Relaxed structures from a DFT study of interstitial H in amorphous InGaZnO4 of low density (5.53 g/cm³)

They can include metastable forms and reference structures, such as a clean host or a free molecule. Learned potentials proposed many of the starting structures, and made any amorphous part.

A periodic cell (Ga24HIn24O96Zn24, charge +1), relaxed in HSE06:
169
Lattice="12.9385 0 0 0 12.9385 0 0 0 12.9385" pbc="T T T"
O 10.415 4.204 0.073
O 4.84 5.002 0.093
O 1.011 8.063 0.306
Ga 7.429 11.157 0.348
O 3.96 9.882 0.472
Ga 3.074 0.548 0.615
O 9.708 7.184 0.599
O 5.624 2.107 0.782
O 7.479 4.998 0.815
O 1.27 0.026 0.88
Ga 9.418 0.374 0.883
O 2.193 5.232 0.855
Zn 0.621 1.8 0.984
O 2.74 2.347 1.232
O 5.566 7.576 1.341
O 11.274 0.098 1.351
O 12.798 3.453 1.371
In 12.776 11.444 1.383
Zn 6.152 3.766 1.597
Zn 10.755 8.282 1.613
O 4.274 12.614 1.626
In 4.047 6.165 1.661
O 1.653 10.214 1.676
O 7.743 12.872 1.731
O 7.02 10.305 1.942
In 10.824 3.558 2.017
Ga 0.853 4.813 2.123
In 8.568 6.234 2.112
O 11.867 9.613 2.172
In 1.052 8.216 2.39
In 3.591 10.79 2.361
In 5.874 0.823 2.454
O 9.724 1.864 2.518
O 12.903 6.373 2.544
Ga 6.319 8.76 2.588
O 4.592 4.411 2.825
Ga 3.234 3.084 2.914
O 2.904 7.33 2.907
O 9.208 4.498 3.031
Zn 11.014 0.299 3.282
O 6.839 2.683 3.267
O 10.26 7.216 3.301
Zn 7.895 11.594 3.278
O 7.428 7.478 3.368
O 1.719 3.93 3.522
O 4.892 9.471 3.642
O 4.25 1.791 3.726
Ga 8.62 2.864 3.683
O 12.578 11.736 3.686
O 11.804 4.243 3.776
Ga 11.596 6.078 3.884
Ga 12.107 9.987 4.007
O 3.469 11.747 4.235
O 6.338 12.591 4.175
O 0.59 8.863 4.287
Zn 3.928 7.826 4.401
Zn 9.123 8.406 4.432
O 9.624 12.428 4.386
O 8.112 10.097 4.543
O 1.503 1.192 4.588
Ga 3.223 0.558 4.692
In 0.226 2.919 4.727
In 5.604 3.611 4.725
O 11.77 1.326 4.856
Zn 5.199 11.016 4.884
O 10.792 9.701 5.241
Zn 7.006 6.701 5.269
O 7.133 4.799 5.442
O 8.872 2.421 5.462
In 0.219 12.688 5.513
O 12.095 6.489 5.593
Ga 9.33 11.005 5.562
O 3.82 3.831 5.712
O 5.197 7.186 5.677
Zn 0.712 7.67 5.784
In 6.728 0.516 6.01
O 8.617 7.402 6.009
In 10.136 0.866 6.116
O 2.594 7.088 6.175
Zn 2.735 5.204 6.319
O 3.772 0.771 6.456
O 6.132 2.388 6.466
O 12.831 3.864 6.551
O 1.58 11.529 6.661
O 5.529 11.757 6.728
O 8.453 12.604 6.704
O 11.451 11.948 6.76
H 4.731 12.33 6.769
In 8.165 3.804 6.927
Ga 11.757 5.338 6.967
Ga 4.207 7.533 7.157
O 0.3 8.835 7.265
O 9.189 10.161 7.313
O 0.531 0.944 7.428
In 4.177 2.688 7.429
O 4.126 9.364 7.373
In 11.444 9.87 7.37
Ga 8.831 8.304 7.513
O 10.123 4.772 7.609
In 2.056 9.9 7.752
In 2.39 0.083 7.887
Zn 12.476 2.563 7.897
O 10.841 1.477 8.025
O 2.546 4.323 8.044
O 10.551 8.082 8.215
Zn 8.263 11.532 8.294
O 12.775 5.97 8.39
O 8.101 2.419 8.577
O 7.445 8.1 8.689
In 12.168 12.712 8.682
O 7.721 5.001 8.827
O 4.518 6.682 8.796
Ga 4.859 10.371 8.784
O 3.232 1.586 9.018
O 5.203 3.689 9.007
Zn 0.292 7.741 8.967
O 3.313 11.4 9.006
Ga 1.109 4.867 9.053
O 2.103 8.418 9.176
O 12.383 10.685 9.175
Zn 6.5 6.467 9.28
O 6.516 11.079 9.308
Ga 9.538 5.025 9.369
Ga 6.851 3.249 9.643
O 0.237 3.331 9.642
In 9.588 1.504 9.747
Zn 3.73 4.718 9.687
O 8.558 12.57 9.896
O 0.968 0.02 10.047
Ga 3.549 7.79 10.059
Ga 10.5 8.147 10.067
O 4.908 9.125 10.19
O 2.15 5.819 10.281
O 6.258 1.419 10.442
O 10.106 3.512 10.383
In 7.42 9.22 10.377
O 11.028 0.13 10.464
In 1.665 1.954 10.502
O 9.911 6.437 10.502
O 9.492 9.636 10.475
Ga 6.816 12.569 10.462
Zn 4.41 1.748 10.647
O 12.264 8.344 10.611
Zn 2.535 11.879 10.79
Ga 12.855 10.083 10.885
O 3.191 3.28 11.095
O 6.337 6.917 11.237
Zn 10.033 11.435 11.237
O 7.162 3.941 11.333
O 1.689 10.279 11.399
In 11.916 3.614 11.532
Zn 12.54 0.065 11.704
O 3.204 0.528 11.714
O 12.518 5.539 11.849
O 3.304 7.679 11.9
O 0.1 1.939 11.989
In 1.429 6.389 12.143
Ga 6.465 5.416 12.249
O 12.121 11.153 12.211
O 6.442 12.332 12.205
Zn 8.779 3.517 12.323
Zn 10.715 6.124 12.333
O 7.006 9.602 12.275
In 5.243 8.542 12.429
O 8.824 1.572 12.465
Zn 6.869 1.314 12.553
Zn 3.408 3.716 12.913
Ga 2.292 9.361 12.864
O 9.193 11.626 12.937

A periodic cell (Ga24HIn24O96Zn24, charge +1), relaxed in r2SCAN:
169
Lattice="12.9385 0 0 0 12.9385 0 0 0 12.9385" pbc="T T T"
O 4.851 5.065 0.024
O 9.181 11.685 0.047
O 10.482 4.168 0.098
Ga 4.007 1.129 0.349
O 0.906 8.089 0.307
Ga 7.42 11.232 0.43
O 3.774 10.15 0.542
O 9.698 7.144 0.565
O 5.606 2.122 0.683
O 7.455 5.037 0.804
O 2.157 5.325 0.822
Ga 9.409 0.412 0.984
Zn 0.911 1.675 0.998
O 2.869 2.484 1.119
O 1.313 12.787 1.166
O 5.521 7.739 1.322
O 11.238 0.118 1.42
O 12.897 3.308 1.375
In 12.59 11.425 1.364
Zn 6.101 3.835 1.55
In 4.058 6.275 1.554
Zn 10.682 8.284 1.578
O 4.449 12.825 1.569
O 1.412 10.149 1.683
O 7.74 12.857 1.837
In 10.887 3.427 2.003
O 7.006 10.32 2.006
In 2.9 11.569 2.016
Ga 0.831 4.778 2.078
In 8.583 6.208 2.126
O 11.657 9.661 2.21
In 1.002 8.169 2.415
O 12.859 6.325 2.507
In 5.991 0.836 2.627
O 9.694 1.817 2.573
Ga 6.375 8.753 2.646
Ga 3.281 3.196 2.84
O 4.618 4.531 2.792
O 2.91 7.353 2.908
O 9.29 4.481 2.985
O 6.845 2.748 3.197
O 10.247 7.194 3.303
H 4.188 9.309 3.293
Zn 11.01 0.25 3.363
O 7.405 7.416 3.397
Zn 7.804 11.561 3.403
O 1.752 3.966 3.493
O 4.281 1.896 3.679
Ga 8.626 2.913 3.698
O 12.534 11.701 3.745
O 11.834 4.186 3.757
Ga 11.56 6.02 3.868
O 4.964 9.269 3.873
Ga 12.016 9.963 4.031
O 3.387 11.823 4.055
O 0.473 8.793 4.291
O 6.234 12.533 4.328
Zn 9.148 8.363 4.468
O 9.59 12.389 4.457
Ga 3.272 0.629 4.631
O 1.529 1.171 4.57
In 0.246 2.85 4.648
Zn 3.726 7.173 4.55
O 8.075 10.013 4.574
In 5.577 3.622 4.74
O 11.78 1.289 4.913
Zn 4.944 10.98 4.982
Zn 6.966 6.689 5.313
O 10.731 9.66 5.294
O 9.021 2.525 5.441
O 7.182 4.775 5.352
In 0.248 12.642 5.54
O 12.07 6.435 5.582
Ga 9.235 10.973 5.621
O 3.75 3.876 5.703
O 5.113 6.904 5.783
Zn 0.683 7.638 5.798
O 8.594 7.364 6.036
In 10.059 0.841 6.145
O 2.468 6.824 6.171
In 6.321 0.302 6.308
O 3.962 0.812 6.339
Zn 2.227 4.873 6.325
O 6.174 2.394 6.483
O 0.19 3.926 6.493
O 1.657 11.448 6.604
O 5.447 11.364 6.841
O 11.481 11.931 6.815
O 8.318 12.632 6.758
In 8.167 3.77 6.89
Ga 11.827 5.289 6.971
Ga 4.053 7.348 7.212
O 0.277 8.744 7.302
O 0.694 0.91 7.427
In 4.197 2.776 7.413
O 3.934 9.163 7.426
In 11.44 9.849 7.389
O 9.181 10.169 7.364
Ga 8.811 8.302 7.53
O 10.214 4.695 7.607
In 2.616 12.929 7.739
Zn 12.629 2.541 7.813
In 1.95 9.896 7.926
O 10.955 1.511 7.974
O 2.561 4.279 8.15
O 10.529 8.068 8.254
O 12.804 5.898 8.428
Zn 8.27 11.545 8.358
Ga 4.936 10.459 8.466
O 8.168 2.416 8.561
O 7.387 8.114 8.649
In 12.29 12.711 8.678
O 7.768 5.001 8.788
O 3.3 1.549 8.921
O 4.49 6.648 8.912
Zn 0.232 7.68 9.012
O 3.331 11.366 9.008
O 5.244 3.65 9.08
O 12.578 10.651 9.121
Ga 1.121 4.814 9.185
Ga 9.608 5.003 9.35
Zn 6.535 6.463 9.265
O 6.547 11.124 9.343
O 2.017 8.383 9.356
Ga 6.955 3.29 9.637
In 9.675 1.5 9.689
O 0.242 3.241 9.651
Zn 3.798 4.825 9.68
O 8.617 12.581 9.98
Ga 3.611 7.935 10.104
Ga 10.433 8.154 10.115
O 4.94 9.248 10.143
O 1.036 12.91 10.123
O 11.102 0.134 10.428
Zn 4.537 1.908 10.418
O 10.13 3.497 10.415
O 2.153 5.776 10.376
In 7.297 9.189 10.392
O 6.377 1.457 10.46
In 1.754 1.897 10.464
O 9.9 6.41 10.513
O 9.418 9.636 10.507
Ga 6.843 12.562 10.515
O 12.216 8.341 10.647
Zn 2.657 11.893 10.826
Ga 12.861 10.079 10.878
O 3.228 3.305 11.015
O 6.409 7.013 11.186
O 7.212 4.002 11.333
Zn 9.993 11.453 11.266
O 1.666 10.352 11.434
O 3.41 0.617 11.636
In 11.973 3.502 11.582
Zn 12.598 0.031 11.681
O 12.506 5.481 11.792
O 0.238 1.857 12.046
O 3.32 7.809 11.977
In 1.332 6.487 12.099
Ga 6.504 5.521 12.209
O 12.033 11.146 12.165
Zn 8.831 3.575 12.3
Zn 10.738 6.083 12.326
O 6.979 9.719 12.308
O 6.435 12.426 12.275
Zn 6.979 1.398 12.496
In 5.136 8.875 12.517
O 8.876 1.641 12.577
Zn 3.246 3.979 12.749
Ga 2.196 9.403 12.903

A periodic cell (Ga24HIn24O96Zn24, charge +1), relaxed in HSE06:
169
Lattice="12.9385 0 0 0 12.9385 0 0 0 12.9385" pbc="T T T"
O 9.154 11.675 0.039
O 10.485 4.154 0.101
O 4.848 5.032 0.08
O 0.974 8.045 0.299
Ga 3.995 1.105 0.358
Ga 7.401 11.212 0.415
O 9.696 7.125 0.593
O 3.798 10.037 0.632
O 5.596 2.083 0.709
O 7.451 5.014 0.83
O 2.165 5.297 0.837
Ga 9.392 0.39 0.991
Zn 0.911 1.669 0.989
O 2.871 2.458 1.137
O 1.292 12.771 1.167
In 12.576 11.408 1.339
O 11.213 0.076 1.421
O 12.894 3.293 1.388
O 5.542 7.657 1.376
Zn 6.109 3.794 1.571
In 4.069 6.201 1.634
Zn 10.667 8.282 1.604
O 4.426 12.783 1.556
O 1.387 10.135 1.656
O 7.721 12.83 1.839
In 10.893 3.416 2.002
O 7.019 10.274 1.988
In 2.863 11.551 2.008
Ga 0.834 4.749 2.097
In 8.604 6.172 2.135
O 11.614 9.693 2.208
In 1.052 8.144 2.398
O 12.898 6.318 2.513
In 5.966 0.793 2.622
O 9.714 1.801 2.57
Ga 6.427 8.709 2.65
O 4.634 4.468 2.823
Ga 3.281 3.157 2.867
O 2.922 7.323 2.913
O 9.287 4.444 2.984
H 4.292 9.438 3.123
O 6.857 2.693 3.216
O 10.268 7.164 3.307
Zn 11.026 0.223 3.364
O 7.442 7.381 3.409
Zn 7.803 11.53 3.393
O 1.754 3.931 3.507
O 4.27 1.842 3.682
Ga 8.643 2.872 3.696
O 11.858 4.189 3.73
O 4.941 9.262 3.817
O 12.547 11.698 3.76
Ga 11.603 6.019 3.864
Ga 12.039 9.959 4.013
O 3.362 11.812 4.038
O 0.479 8.773 4.252
O 6.225 12.501 4.313
Zn 3.812 7.45 4.537
Zn 9.188 8.329 4.492
O 8.121 9.989 4.548
O 9.594 12.378 4.461
Ga 3.239 0.608 4.646
O 1.508 1.179 4.61
In 0.228 2.859 4.692
In 5.629 3.562 4.75
O 11.768 1.282 4.914
Zn 4.914 10.989 4.976
Zn 6.996 6.668 5.337
O 10.767 9.653 5.293
O 9.022 2.528 5.448
O 7.167 4.756 5.417
O 12.082 6.422 5.581
Ga 9.274 10.946 5.596
In 0.222 12.646 5.551
O 3.82 3.836 5.696
O 5.161 7.013 5.784
Zn 0.673 7.647 5.79
In 10.046 0.835 6.129
O 2.523 6.935 6.14
O 8.609 7.371 6.067
In 6.332 0.277 6.282
O 3.925 0.789 6.35
Zn 2.498 5.027 6.292
O 6.161 2.337 6.482
O 0.035 3.869 6.523
O 1.64 11.467 6.599
O 8.313 12.657 6.745
O 5.46 11.368 6.821
O 11.47 11.919 6.823
In 8.216 3.786 6.91
Ga 11.799 5.285 6.973
Ga 4.101 7.426 7.207
O 0.277 8.759 7.291
O 9.179 10.184 7.346
In 4.211 2.736 7.408
O 3.914 9.227 7.377
In 11.448 9.854 7.389
O 0.65 0.893 7.451
Ga 8.814 8.325 7.547
O 10.168 4.74 7.627
In 2.568 0.013 7.746
Zn 12.572 2.519 7.84
In 1.941 9.915 7.897
O 10.908 1.482 7.969
O 2.554 4.314 8.086
O 10.527 8.113 8.271
Zn 8.281 11.581 8.335
O 12.785 5.917 8.413
Ga 4.919 10.5 8.444
O 8.159 2.463 8.578
O 7.419 8.128 8.694
In 12.262 12.701 8.684
O 7.745 5.027 8.831
O 3.266 1.572 8.915
O 4.485 6.684 8.89
Zn 0.235 7.695 9.015
O 3.313 11.398 8.987
O 5.219 3.646 9.076
Ga 1.107 4.819 9.122
O 12.585 10.662 9.122
Zn 6.533 6.508 9.321
O 2.022 8.425 9.335
O 6.545 11.183 9.317
Ga 9.58 5.024 9.378
O 0.245 3.257 9.647
Ga 6.935 3.327 9.645
Zn 3.769 4.841 9.644
In 9.663 1.518 9.674
O 4.967 9.28 10.038
O 8.611 12.618 9.964
Ga 3.625 7.992 10.066
Ga 10.418 8.185 10.126
O 1.024 12.935 10.128
O 2.118 5.78 10.338
O 11.087 0.151 10.42
Zn 4.512 1.927 10.411
O 10.133 3.503 10.414
In 7.26 9.294 10.358
O 6.357 1.479 10.468
In 1.737 1.918 10.467
O 9.908 6.434 10.522
O 9.391 9.662 10.506
Ga 6.844 12.603 10.496
O 12.205 8.371 10.642
Zn 2.641 11.913 10.805
Ga 12.879 10.091 10.875
O 3.201 3.323 11.014
O 6.33 6.998 11.249
O 7.205 4.008 11.35
Zn 9.989 11.467 11.267
O 1.679 10.366 11.455
O 3.405 0.631 11.637
In 11.97 3.522 11.573
Zn 12.583 0.052 11.668
O 12.511 5.479 11.828
O 3.349 7.835 11.917
O 0.224 1.881 12.038
In 1.36 6.436 12.1
O 12.037 11.157 12.149
Ga 6.484 5.499 12.249
Zn 8.826 3.559 12.318
Zn 10.731 6.08 12.333
O 6.929 9.706 12.292
O 6.441 12.413 12.251
Zn 6.962 1.379 12.503
O 8.852 1.636 12.614
In 5.164 8.756 12.57
Zn 3.255 3.947 12.768
Ga 2.228 9.378 12.888

A periodic cell (Ga24HIn24O96Zn24, charge -1), relaxed in r2SCAN:
169
Lattice="12.9385 0 0 0 12.9385 0 0 0 12.9385" pbc="T T T"
O 4.752 5.07 0.045
O 9.319 11.57 0.008
O 10.334 4.26 0.135
O 0.843 8.21 0.26
O 9.442 7.358 0.43
O 3.959 9.978 0.393
Ga 7.552 11.11 0.368
Ga 3.109 0.576 0.501
O 1.289 0.061 0.805
O 5.678 2.139 0.815
O 2.091 5.317 0.829
Ga 9.458 0.322 0.858
Zn 0.653 1.836 0.949
O 7.442 4.983 0.937
O 2.749 2.388 1.133
O 12.762 3.49 1.208
O 5.618 7.631 1.274
O 11.29 0.195 1.372
In 12.767 11.488 1.38
Zn 10.484 8.485 1.51
In 3.985 6.31 1.597
O 1.614 10.258 1.633
O 4.279 12.681 1.58
Zn 6.106 3.783 1.681
O 7.823 12.833 1.763
O 7.293 10.165 1.943
In 10.823 3.521 2.022
Ga 0.75 4.851 2.109
O 11.636 9.753 2.114
In 8.452 6.287 2.186
In 0.972 8.265 2.349
In 3.558 10.846 2.286
In 5.912 0.834 2.445
O 12.767 6.427 2.462
O 9.68 1.918 2.604
Ga 6.28 8.786 2.61
Ga 3.233 3.154 2.811
O 4.563 4.506 2.788
O 2.884 7.519 2.829
O 9.306 4.621 3.129
O 10.127 7.327 3.195
Zn 10.932 0.338 3.315
O 6.87 2.746 3.308
Zn 7.831 11.563 3.343
O 1.686 3.92 3.425
O 7.327 7.485 3.479
O 4.859 9.586 3.47
O 4.247 1.892 3.688
O 11.913 4.285 3.666
O 12.495 11.781 3.659
Ga 8.637 2.983 3.775
Ga 11.428 6.095 3.787
Ga 11.912 10.05 3.956
O 3.294 11.848 4.135
O 6.257 12.603 4.131
O 0.358 8.887 4.207
O 9.576 12.431 4.445
Ga 3.218 0.648 4.638
O 1.484 1.258 4.591
Zn 3.546 7.912 4.631
Zn 9.021 8.431 4.552
In 5.585 3.64 4.735
O 7.993 10.115 4.667
In 0.238 2.966 4.752
O 11.726 1.375 4.877
Zn 4.815 10.902 4.935
O 10.667 9.721 5.26
Zn 6.92 6.709 5.375
O 8.97 2.537 5.526
O 7.156 4.817 5.451
O 11.758 6.515 5.54
In 0.169 12.743 5.48
Zn 0.466 7.599 5.645
O 2.212 6.916 5.71
Ga 9.206 11.038 5.679
O 3.858 3.929 5.77
O 5.156 7.282 5.806
In 6.541 0.441 6.023
O 3.669 9.465 5.972
In 10.077 0.866 6.17
O 8.466 7.516 6.188
O 3.84 0.8 6.389
Zn 2.869 5.391 6.421
O 6.178 2.402 6.482
O 12.726 3.883 6.558
O 5.633 11.548 6.596
O 1.439 11.565 6.639
O 11.42 11.968 6.761
O 8.358 12.608 6.757
In 8.099 3.773 7.001
Ga 11.669 5.371 6.963
Ga 4.98 8.601 7.021
O 0.307 8.835 7.171
H 4.894 11.811 7.161
O 0.543 0.999 7.443
In 4.16 2.705 7.426
In 2.173 9.81 7.36
In 11.45 9.874 7.35
O 9.176 10.174 7.452
O 10.075 4.782 7.684
Ga 8.822 8.318 7.748
In 2.43 0.026 7.793
Zn 12.406 2.574 7.907
O 10.812 1.454 8.089
O 2.61 4.361 8.079
O 10.638 8.042 8.19
O 12.76 5.989 8.342
Zn 8.089 11.489 8.361
O 8.133 2.38 8.668
In 12.19 12.696 8.676
Zn 0.659 7.683 8.77
O 2.479 8.291 8.762
O 3.394 11.216 8.763
O 7.681 4.969 8.937
O 3.223 1.519 8.97
Ga 1.107 4.866 9.011
Ga 5.026 10.127 8.954
O 5.176 3.431 9.135
O 7.773 8.072 9.211
O 12.238 10.651 9.223
O 6.306 11.401 9.216
Ga 9.506 4.991 9.438
Zn 6.562 6.579 9.432
O 4.687 6.388 9.467
O 0.214 3.353 9.636
Ga 6.873 3.201 9.728
Zn 3.79 4.725 9.764
In 9.576 1.407 9.86
Ga 10.945 7.982 9.989
O 8.606 12.419 10.018
O 1.022 12.873 10.005
Ga 3.527 7.663 10.128
O 2.003 5.925 10.257
In 1.668 1.919 10.412
O 4.708 9.124 10.431
O 11.101 0.108 10.517
Zn 4.463 1.803 10.546
O 10.092 3.499 10.469
O 12.708 8.204 10.483
O 6.336 1.381 10.58
O 9.923 6.467 10.559
Zn 2.67 11.805 10.603
Ga 6.829 12.475 10.591
Ga 12.936 10.043 10.847
O 10.076 9.337 10.906
O 3.14 3.297 11.053
Zn 10.164 11.343 11.234
In 8.373 8.227 11.336
O 1.792 10.234 11.258
O 7.148 3.914 11.429
O 6.69 6.946 11.511
O 3.265 0.491 11.599
In 11.937 3.615 11.592
Zn 12.675 0.013 11.689
O 0.141 1.919 11.941
O 12.387 5.589 11.897
O 3.193 7.672 12.013
In 1.27 6.525 12.104
O 7.172 9.665 12.15
O 12.237 11.119 12.206
Zn 8.797 3.469 12.309
O 8.879 1.527 12.434
Ga 6.44 5.368 12.357
In 5.338 8.7 12.388
O 6.479 12.308 12.351
Zn 10.646 6.133 12.472
Zn 6.886 1.325 12.571
Zn 3.243 3.866 12.841
Ga 2.307 9.351 12.8

A periodic cell (Ga24HIn24O96Zn24, charge -1), relaxed in HSE06:
169
Lattice="12.9385 0 0 0 12.9385 0 0 0 12.9385" pbc="T T T"
O 4.759 5.078 0.046
O 10.345 4.243 0.125
O 0.866 8.187 0.278
O 9.46 7.344 0.446
O 3.944 9.972 0.39
Ga 7.54 11.096 0.354
Ga 3.092 0.573 0.504
O 1.276 0.064 0.809
Ga 9.452 0.296 0.848
O 5.701 2.137 0.837
O 2.104 5.312 0.833
Zn 0.661 1.851 0.939
O 7.426 5.008 0.959
O 2.753 2.386 1.137
O 12.757 3.489 1.245
O 5.592 7.641 1.27
O 11.269 0.162 1.377
In 12.765 11.482 1.379
Zn 10.493 8.482 1.523
In 4.005 6.289 1.613
O 1.612 10.253 1.637
O 4.274 12.68 1.566
Zn 6.13 3.777 1.708
O 7.821 12.835 1.755
O 7.282 10.164 1.93
In 10.815 3.542 2.025
Ga 0.765 4.846 2.108
O 11.616 9.783 2.117
In 8.468 6.292 2.187
In 3.555 10.851 2.274
In 5.901 0.83 2.446
In 1.016 8.25 2.357
O 12.802 6.422 2.481
O 9.706 1.934 2.623
Ga 6.273 8.787 2.6
Ga 3.236 3.152 2.817
O 4.564 4.496 2.795
O 2.907 7.493 2.839
O 9.284 4.613 3.114
O 10.144 7.315 3.203
Zn 10.938 0.341 3.317
O 6.873 2.741 3.335
Zn 7.823 11.557 3.328
O 1.683 3.907 3.427
O 4.859 9.608 3.449
O 7.33 7.487 3.459
O 4.237 1.886 3.691
O 11.891 4.291 3.678
O 12.512 11.782 3.671
Ga 8.646 2.977 3.779
Ga 11.463 6.109 3.796
Ga 11.929 10.053 3.95
O 3.289 11.867 4.112
O 6.271 12.618 4.117
O 0.352 8.867 4.185
O 9.592 12.442 4.46
Ga 3.2 0.655 4.643
O 1.469 1.264 4.609
Zn 9.034 8.429 4.555
O 8.033 10.121 4.647
In 0.22 2.966 4.74
Zn 3.543 7.878 4.655
In 5.596 3.616 4.758
O 11.732 1.372 4.887
Zn 4.768 10.897 4.936
O 10.694 9.731 5.264
Zn 6.927 6.706 5.368
O 8.972 2.542 5.535
O 7.133 4.81 5.494
O 11.776 6.511 5.549
In 0.168 12.742 5.487
O 2.205 6.886 5.713
Zn 0.475 7.614 5.656
Ga 9.231 11.039 5.669
O 3.885 3.916 5.793
O 5.173 7.309 5.81
In 6.568 0.428 5.998
O 3.647 9.46 5.976
In 10.08 0.869 6.16
O 8.464 7.525 6.186
O 3.804 0.808 6.394
Zn 2.865 5.364 6.427
O 6.174 2.364 6.481
O 12.721 3.872 6.547
O 1.45 11.572 6.638
O 5.623 11.564 6.572
O 8.365 12.615 6.747
O 11.43 11.966 6.769
In 8.11 3.772 7.007
Ga 11.679 5.361 6.961
Ga 4.973 8.62 7.021
O 0.311 8.854 7.177
H 4.904 11.827 7.153
In 4.173 2.685 7.431
In 2.171 9.824 7.37
In 11.454 9.883 7.351
O 9.174 10.18 7.439
O 0.537 0.981 7.459
O 10.081 4.784 7.685
Ga 8.825 8.329 7.74
In 2.422 0.032 7.793
Zn 12.419 2.567 7.901
O 10.813 1.45 8.072
O 2.601 4.352 8.088
O 10.635 8.068 8.192
O 12.775 5.987 8.329
Zn 8.079 11.495 8.343
O 8.133 2.395 8.675
In 12.186 12.695 8.676
Zn 0.653 7.692 8.779
O 2.473 8.31 8.768
O 3.381 11.229 8.77
O 7.687 4.963 8.935
O 3.212 1.518 8.97
Ga 1.107 4.868 9.02
Ga 5.012 10.145 8.966
O 5.179 3.422 9.132
O 7.777 8.067 9.199
O 12.226 10.663 9.225
O 6.296 11.417 9.208
Ga 9.507 4.986 9.433
Zn 6.564 6.57 9.434
O 4.682 6.393 9.462
O 0.219 3.352 9.633
Ga 6.872 3.204 9.738
Zn 3.788 4.724 9.747
In 9.582 1.405 9.82
Ga 10.929 7.991 9.988
O 8.598 12.439 9.993
O 1.005 12.892 10.018
Ga 3.529 7.67 10.118
O 1.991 5.931 10.26
In 1.666 1.925 10.416
O 4.713 9.125 10.431
O 11.09 0.115 10.499
Zn 4.452 1.802 10.542
O 10.103 3.49 10.457
O 9.934 6.46 10.546
O 12.684 8.222 10.48
O 6.329 1.391 10.59
Zn 2.647 11.816 10.607
Ga 6.832 12.494 10.573
Ga 12.924 10.054 10.846
O 10.048 9.33 10.903
O 3.131 3.299 11.052
Zn 10.159 11.345 11.227
In 8.349 8.233 11.317
O 1.772 10.244 11.269
O 7.165 3.926 11.431
O 6.699 6.936 11.509
O 3.251 0.5 11.606
In 11.937 3.623 11.576
Zn 12.656 0.029 11.683
O 0.134 1.94 11.939
O 12.405 5.577 11.912
O 3.184 7.681 11.991
In 1.287 6.51 12.115
O 7.153 9.641 12.158
O 12.229 11.128 12.203
Zn 8.819 3.439 12.284
O 6.484 12.294 12.328
O 8.874 1.513 12.449
Ga 6.451 5.368 12.37
In 5.318 8.7 12.389
Zn 10.643 6.12 12.457
Zn 6.887 1.3 12.585
Zn 3.265 3.859 12.842
Ga 2.301 9.345 12.792
O 9.298 11.558 12.929
